Relaxed structures: Pmn21 Ag3PS4(010) on Fm-3m BaF2(111)

2 cells of Ag3PS4(010) on 6 of BaF2(111), with [100] along [1-21]; the film is strained by +0.6% and −0.2% in the plane and +0.1% along its normal. The learned potential PET-MAD placed the film on the substrate, for up to three pairs of terminations. DFT then relaxed up to 6 Å on each side of the interface, with the rest of the substrate held and the rest of the film rigid, and the same atoms of each slab alone.

The interface (48 Ag, 36 Ba, 72 F, 16 P and 64 S atoms), relaxed in r2SCAN+rVV10:
236
Lattice="0 7.5386 0 -13.0572 0 0 0 0 60.48" pbc="T T F"
F -10.88 3.768 6.655
F -6.528 3.768 6.655
F -2.176 3.768 6.655
F -8.704 7.537 6.655
F -4.352 7.537 6.655
F 0 7.537 6.655
Ba -10.884 1.251 7.48
Ba -6.532 1.251 7.48
Ba -2.179 1.251 7.48
Ba -8.708 5.02 7.48
Ba -4.355 5.02 7.48
Ba -0.003 5.02 7.48
F -8.706 2.509 8.388
F -4.353 2.509 8.388
F -0.001 2.509 8.388
F -10.882 6.278 8.388
F -6.529 6.278 8.388
F -2.177 6.278 8.388
F -10.88 1.258 10.125
F -6.528 1.258 10.125
F -2.175 1.258 10.125
F -8.704 5.028 10.125
F -4.352 5.028 10.125
F 0.001 5.028 10.125
Ba -8.709 2.512 11.034
Ba -4.357 2.512 11.034
Ba -0.004 2.512 11.034
Ba -10.886 6.282 11.034
Ba -6.533 6.282 11.034
Ba -2.181 6.282 11.034
F -8.705 0 11.935
F -4.352 0 11.935
F 0 0 11.935
F -10.881 3.769 11.935
F -6.529 3.769 11.935
F -2.176 3.769 11.935
F -8.705 2.513 13.712
F -4.352 2.513 13.712
F 0 2.513 13.712
F -10.881 6.282 13.712
F -6.529 6.282 13.712
F -2.176 6.282 13.712
Ba -8.705 0 14.601
Ba -4.352 0 14.601
Ba 0 0 14.601
Ba -10.881 3.769 14.601
Ba -6.529 3.769 14.601
Ba -2.176 3.769 14.601
F -10.881 1.256 15.489
F -6.529 1.256 15.489
F -2.176 1.256 15.489
F -8.705 5.026 15.489
F -4.352 5.026 15.489
F 0 5.026 15.489
F -8.705 0 17.266
F -4.352 0 17.266
F 0 0 17.266
F -10.881 3.769 17.266
F -6.529 3.769 17.266
F -2.176 3.769 17.266
Ba -10.881 1.256 18.154
Ba -6.529 1.256 18.154
Ba -2.176 1.256 18.154
Ba -8.705 5.026 18.154
Ba -4.352 5.026 18.154
Ba 0 5.026 18.154
F -8.705 2.513 19.043
F -4.352 2.513 19.043
F 0 2.513 19.043
F -10.881 6.282 19.043
F -6.529 6.282 19.043
F -2.176 6.282 19.043
F -10.881 1.256 20.82
F -6.529 1.256 20.82
F -2.176 1.256 20.82
F -8.705 5.026 20.82
F -4.352 5.026 20.82
F 0 5.026 20.82
Ba -8.699 2.51 21.711
Ba -4.352 2.522 21.713
Ba -0.004 2.505 21.716
Ba -10.884 6.291 21.707
Ba -6.535 6.274 21.708
Ba -2.167 6.285 21.725
F -8.709 0.002 22.629
F -10.892 3.77 22.595
F -6.521 3.76 22.645
F -4.357 7.538 22.591
F -13.049 0.004 22.652
F -2.168 3.777 22.657
F -8.702 2.513 24.349
F -6.567 6.298 24.345
F -4.297 2.466 24.369
F -0.043 2.463 24.392
F -10.879 6.318 24.355
F -2.142 6.355 24.382
Ba -10.87 3.798 25.215
Ba -4.396 7.536 25.207
Ba -8.7 0 25.272
Ba -6.534 3.767 25.294
Ba -2.169 3.78 25.281
Ba -13.02 7.532 25.323
F -4.323 5.038 25.733
F -0.027 5.022 25.963
F -10.825 1.295 26.134
F -6.558 1.265 26.108
F -8.71 5.023 26.099
F -2.206 1.114 26.546
S -11.225 6.648 28.236
S -11.601 3.261 28.338
S -4.658 3.315 28.331
S -5.022 6.722 28.363
Ag -2.695 7.471 28.602
Ag -9.354 2.818 29.099
Ag -2.346 3.269 29.218
Ag -8.94 6.683 29.186
S -7.436 4.7 29.317
P -12.009 5.047 29.278
P -5.384 4.957 29.344
S -0.99 5.353 29.286
Ag -11.749 1.071 29.751
Ag -5.247 1.313 29.759
S -7.864 1.189 30.183
S -1.292 1.239 30.198
S -11.094 5.007 31.159
S -4.51 5.004 31.224
Ag -8.429 4.993 31.67
Ag -1.856 4.978 31.675
S -10.758 1.238 32.102
P -8.715 1.217 32.067
S -4.219 1.216 32.092
P -2.176 1.215 32.058
Ag -12.153 3.406 32.731
Ag -5.608 3.359 32.735
Ag -12.138 6.62 32.742
Ag -5.619 6.621 32.738
S -8.051 2.885 33.083
S -1.523 2.885 33.083
S -8.051 7.09 33.084
S -1.523 7.09 33.084
S -11.319 3.322 35.192
S -4.791 3.322 35.192
S -11.319 6.655 35.193
S -4.79 6.655 35.193
Ag -8.861 2.877 35.53
Ag -2.332 2.877 35.53
Ag -8.867 7.104 35.527
Ag -2.339 7.104 35.527
P -11.967 4.988 36.228
S -7.486 4.992 36.238
P -5.438 4.988 36.228
S -0.958 4.992 36.238
Ag -11.658 1.22 36.549
Ag -5.129 1.22 36.549
S -7.782 1.221 37.066
S -1.254 1.221 37.066
S -11.049 4.989 38.069
S -4.521 4.989 38.069
Ag -8.403 4.99 38.582
Ag -1.875 4.99 38.582
S -10.746 1.221 38.894
P -8.699 1.217 38.907
S -4.218 1.221 38.894
P -2.171 1.217 38.907
Ag -12.128 3.331 39.605
Ag -5.599 3.331 39.605
Ag -12.126 6.649 39.602
Ag -5.597 6.649 39.602
S -8.051 2.885 39.941
S -1.523 2.885 39.941
S -8.051 7.09 39.942
S -1.523 7.09 39.942
S -11.319 3.322 42.05
S -4.791 3.322 42.05
S -11.319 6.655 42.051
S -4.79 6.655 42.051
Ag -8.861 2.877 42.388
Ag -2.332 2.877 42.388
Ag -8.867 7.104 42.385
Ag -2.339 7.104 42.385
P -11.967 4.988 43.086
S -7.486 4.992 43.096
P -5.438 4.988 43.086
S -0.958 4.992 43.096
Ag -11.658 1.22 43.407
Ag -5.129 1.22 43.407
S -7.782 1.221 43.924
S -1.254 1.221 43.924
S -11.049 4.989 44.927
S -4.521 4.989 44.927
Ag -8.403 4.99 45.44
Ag -1.875 4.99 45.44
S -10.746 1.221 45.752
P -8.699 1.217 45.765
S -4.218 1.221 45.752
P -2.171 1.217 45.765
Ag -12.128 3.331 46.463
Ag -5.599 3.331 46.463
Ag -12.126 6.649 46.46
Ag -5.597 6.649 46.46
S -8.051 2.885 46.799
S -1.523 2.885 46.799
S -8.051 7.09 46.8
S -1.523 7.09 46.8
S -11.319 3.322 48.908
S -4.791 3.322 48.908
S -11.319 6.655 48.909
S -4.79 6.655 48.909
Ag -8.873 2.818 49.275
Ag -2.345 2.818 49.275
Ag -8.876 7.167 49.275
Ag -2.347 7.167 49.275
P -11.974 4.988 49.922
S -7.492 4.99 49.928
P -5.445 4.988 49.922
S -0.964 4.99 49.928
Ag -11.678 1.218 50.367
Ag -5.149 1.218 50.367
S -7.821 1.226 50.874
S -1.293 1.226 50.874
S -11.055 4.987 51.772
S -4.526 4.987 51.772
Ag -8.377 5 52.323
Ag -1.848 5 52.323
S -10.767 1.218 52.754
P -8.714 1.222 52.766
S -4.239 1.218 52.754
P -2.186 1.222 52.766
Ag -12.425 3.224 52.822
Ag -5.897 3.224 52.822
Ag -12.424 6.749 52.818
Ag -5.895 6.749 52.818
S -8.111 2.893 53.795
S -1.582 2.893 53.795
S -8.102 7.096 53.804
S -1.573 7.096 53.804

The strained slab of Pmn21 Ag3PS4(010) alone (48 Ag, 16 P and 64 S atoms), relaxed in r2SCAN+rVV10:
128
Lattice="0 7.5386 0 -13.0572 0 0 0 0 40.32" pbc="T T F"
S -11.39 3.321 7.372
S -4.857 3.321 7.371
S -11.388 6.666 7.375
S -4.864 6.667 7.375
Ag -9.171 2.993 8.336
Ag -2.638 2.998 8.337
Ag -9.165 6.979 8.335
Ag -2.642 6.985 8.334
P -11.985 4.993 8.412
S -7.518 4.987 8.426
P -5.455 4.991 8.412
S -0.99 4.992 8.425
Ag -11.658 1.225 8.81
Ag -5.13 1.227 8.81
S -7.788 1.22 9.38
S -1.26 1.22 9.38
S -11.104 4.991 10.309
S -4.575 4.992 10.309
Ag -8.458 4.989 10.811
Ag -1.929 4.989 10.811
S -10.757 1.221 11.216
P -8.707 1.219 11.228
S -4.228 1.22 11.216
P -2.179 1.219 11.228
Ag -12.144 3.374 11.893
Ag -5.615 3.374 11.893
Ag -12.143 6.608 11.894
Ag -5.614 6.608 11.895
S -8.062 2.886 12.247
S -1.534 2.886 12.247
S -8.062 7.092 12.248
S -1.533 7.092 12.248
S -11.33 3.324 14.356
S -4.801 3.324 14.356
S -11.33 6.656 14.357
S -4.801 6.656 14.357
Ag -8.871 2.878 14.694
Ag -2.343 2.878 14.694
Ag -8.878 7.106 14.691
Ag -2.349 7.106 14.691
P -11.977 4.99 15.392
S -7.497 4.993 15.402
P -5.449 4.99 15.392
S -0.968 4.993 15.402
Ag -11.668 1.221 15.713
Ag -5.14 1.221 15.713
S -7.793 1.222 16.23
S -1.264 1.222 16.23
S -11.06 4.99 17.233
S -4.531 4.99 17.233
Ag -8.414 4.991 17.746
Ag -1.885 4.991 17.746
S -10.757 1.222 18.058
P -8.71 1.219 18.071
S -4.228 1.222 18.058
P -2.182 1.219 18.071
Ag -12.139 3.333 18.769
Ag -5.61 3.333 18.769
Ag -12.136 6.65 18.766
Ag -5.608 6.65 18.766
S -8.062 2.886 19.105
S -1.534 2.886 19.105
S -8.062 7.092 19.106
S -1.533 7.092 19.106
S -11.33 3.324 21.214
S -4.801 3.324 21.214
S -11.33 6.656 21.215
S -4.801 6.656 21.215
Ag -8.878 7.106 21.549
Ag -2.349 7.106 21.549
Ag -8.871 2.878 21.552
Ag -2.343 2.878 21.552
P -11.977 4.99 22.25
S -7.497 4.993 22.261
P -5.449 4.99 22.25
S -0.968 4.993 22.261
Ag -11.668 1.221 22.571
Ag -5.14 1.221 22.571
S -7.793 1.222 23.088
S -1.264 1.222 23.088
S -11.06 4.99 24.091
S -4.531 4.99 24.091
Ag -8.414 4.991 24.604
Ag -1.885 4.991 24.604
S -10.757 1.222 24.916
P -8.71 1.219 24.929
S -4.228 1.222 24.916
P -2.182 1.219 24.929
Ag -12.139 3.333 25.627
Ag -5.61 3.333 25.627
Ag -12.136 6.65 25.624
Ag -5.608 6.65 25.624
S -8.062 2.886 25.963
S -1.534 2.886 25.963
S -8.062 7.092 25.964
S -1.533 7.092 25.964
S -11.33 3.324 28.072
S -4.801 3.324 28.072
S -11.33 6.656 28.073
S -4.801 6.656 28.073
Ag -8.884 2.819 28.439
Ag -2.356 2.819 28.439
Ag -8.887 7.168 28.439
Ag -2.358 7.168 28.439
P -11.984 4.989 29.086
S -7.503 4.991 29.092
P -5.456 4.989 29.086
S -0.974 4.991 29.092
Ag -11.688 1.219 29.532
Ag -5.16 1.219 29.532
S -7.832 1.227 30.038
S -1.303 1.227 30.038
S -11.065 4.989 30.936
S -4.537 4.989 30.936
Ag -8.387 5.001 31.487
Ag -1.859 5.001 31.487
S -10.778 1.219 31.918
P -8.725 1.223 31.93
S -4.249 1.219 31.918
P -2.196 1.223 31.93
Ag -12.436 3.225 31.986
Ag -5.907 3.225 31.986
Ag -12.434 6.75 31.982
Ag -5.906 6.75 31.982
S -8.121 2.894 32.959
S -1.593 2.894 32.959
S -8.112 7.097 32.968
S -1.584 7.097 32.968
